Relaxed structures from a DFT study of the gas-phase reaction WCl5 + Si(OH)(NH2)3 → W(OSi(NH2)3)Cl4 + HCl; second reactant: a molecular model of a silanol on nitride, surface modeled: silicon nitride

They can include metastable forms and fragments. Learned potentials proposed many of the starting structures.

A free molecule (4 Cl, 6 H, 3 N, 1 O, 1 Si and 1 W atoms, doublet), relaxed in ωB97X-D3(BJ):
16
pbc="F F F"
W -2.031 0.398 -0.865
Cl -4.012 0.627 0.215
Cl -1.736 -0.349 -2.99
Cl -2.363 2.503 -1.752
Cl -2.064 -1.846 -0.221
N 0.694 -0.87 1.91
H 0.516 -1.861 1.891
H 0.314 -0.43 2.734
Si 0.907 -0.015 0.472
N 1.937 1.312 0.631
H 2.817 1.26 1.116
H 1.779 2.192 0.169
N 1.268 -1.074 -0.795
H 1.893 -0.799 -1.534
H 0.663 -1.838 -1.055
O -0.582 0.791 0.075

The reactants' complex (5 Cl, 7 H, 3 N, 1 O, 1 Si and 1 W atoms, doublet), relaxed in ωB97X-D3(BJ):
18
pbc="F F F"
W -0.05 -1.107 2.014
Cl 0.004 1.06 2.732
Cl 2.131 -1.417 2.703
Cl 0.035 -2.968 0.703
Cl -0.86 -2.074 3.89
Cl -2.232 -0.721 1.233
N 0.866 -0.177 0.182
H 1.489 -0.896 -0.183
H 1.474 0.563 0.526
Si -0.116 0.471 -1.197
N 0.868 0.897 -2.505
H 0.944 0.322 -3.328
H 1.354 1.775 -2.576
N -0.811 1.869 -0.54
H -1.256 2.532 -1.156
H -1.248 1.851 0.369
O -0.989 -0.789 -1.747
H -1.602 -1.193 -1.12
